Relaxed structures: Fm-3m TbN(100) on Immm Rb2PtS2(001)

2 cells of TbN(100) on 1 of Rb2PtS2(001), with [011] along [100]; the film is strained by +4.8% and +4.5% in the plane and −1.9% along its normal. The learned potential PET-MAD placed the film on the substrate, for up to three pairs of terminations. DFT then relaxed up to 6 Å on each side of the interface, with the rest of the substrate held and the rest of the film rigid, and the same atoms of each slab alone.

The interface (18 N, 5 Pt, 10 Rb, 10 S and 18 Tb atoms), relaxed in r2SCAN+rVV10:
61
Lattice="3.6415 0 0 0 7.2623 0 0 0 57.6" pbc="T T F"
Rb 1.82 3.635 6.559
Pt 1.814 0.001 8.222
S 3.637 1.522 8.221
S 3.634 5.741 8.221
Rb 1.814 3.631 10.178
Rb 0.001 7.261 11.256
S 1.821 2.104 13.156
Pt 0 3.631 13.156
S 1.821 5.158 13.156
Rb 0 0 15.033
Rb 1.821 3.631 16.174
Pt 1.821 0 18.052
S 0 1.527 18.052
S 0 5.736 18.052
Rb 1.821 3.631 19.929
Rb 0 0 21.07
S 1.821 2.104 22.947
Pt 0 3.631 22.947
S 1.821 5.158 22.947
Rb 3.64 7.235 24.839
Rb 1.809 3.75 25.94
S 3.627 1.503 27.575
Pt 1.805 0.034 27.968
S 3.624 5.866 28.434
Rb 1.815 3.47 29.263
Tb 3.614 5.907 31.892
N 1.409 4.032 32.011
N 1.525 0.448 32.067
Tb 3.533 2.159 32.086
N 3.456 2.215 34.33
Tb 1.683 4.065 34.314
N 3.473 5.856 34.3
Tb 1.701 0.363 34.356
N 1.66 0.403 36.753
Tb 3.48 2.218 36.753
N 1.66 4.034 36.753
Tb 3.48 5.85 36.753
Tb 1.66 0.403 39.162
N 3.48 2.218 39.162
Tb 1.66 4.034 39.162
N 3.48 5.85 39.162
N 1.66 0.403 41.572
Tb 3.48 2.218 41.572
N 1.66 4.034 41.572
Tb 3.48 5.85 41.572
Tb 1.66 0.403 43.982
N 3.48 2.218 43.982
Tb 1.66 4.034 43.982
N 3.48 5.85 43.982
N 1.66 0.403 46.392
Tb 3.48 2.218 46.392
N 1.66 4.034 46.392
Tb 3.48 5.85 46.392
Tb 1.666 0.404 48.795
N 3.472 2.217 48.81
Tb 1.666 4.035 48.795
N 3.472 5.848 48.81
N 1.647 0.398 51.08
Tb 3.483 2.217 51.1
N 1.647 4.029 51.08
Tb 3.483 5.848 51.1

The strained slab of Fm-3m TbN(100) alone (18 N and 18 Tb atoms), relaxed in r2SCAN+rVV10:
36
Lattice="3.6415 0 0 0 7.2623 0 0 0 33.6" pbc="T T F"
Tb 3.553 2.209 7.236
Tb 3.553 5.84 7.235
N 1.507 0.399 7.275
N 1.504 4.031 7.275
N 3.476 2.211 9.539
N 3.476 5.842 9.54
Tb 1.685 0.393 9.564
Tb 1.685 4.025 9.564
N 1.662 0.395 11.981
Tb 3.483 2.21 11.981
N 1.662 4.026 11.981
Tb 3.483 5.841 11.981
Tb 1.662 0.395 14.39
N 3.483 2.21 14.39
Tb 1.662 4.026 14.39
N 3.483 5.841 14.39
N 1.662 0.395 16.8
Tb 3.483 2.21 16.8
N 1.662 4.026 16.8
Tb 3.483 5.841 16.8
Tb 1.662 0.395 19.21
N 3.483 2.21 19.21
Tb 1.662 4.026 19.21
N 3.483 5.841 19.21
N 1.662 0.395 21.62
Tb 3.483 2.21 21.62
N 1.662 4.026 21.62
Tb 3.483 5.841 21.62
Tb 1.669 0.396 24.023
N 3.474 2.208 24.038
Tb 1.669 4.027 24.023
N 3.474 5.84 24.038
N 1.65 0.389 26.308
Tb 3.486 2.209 26.328
N 1.65 4.021 26.308
Tb 3.486 5.84 26.328
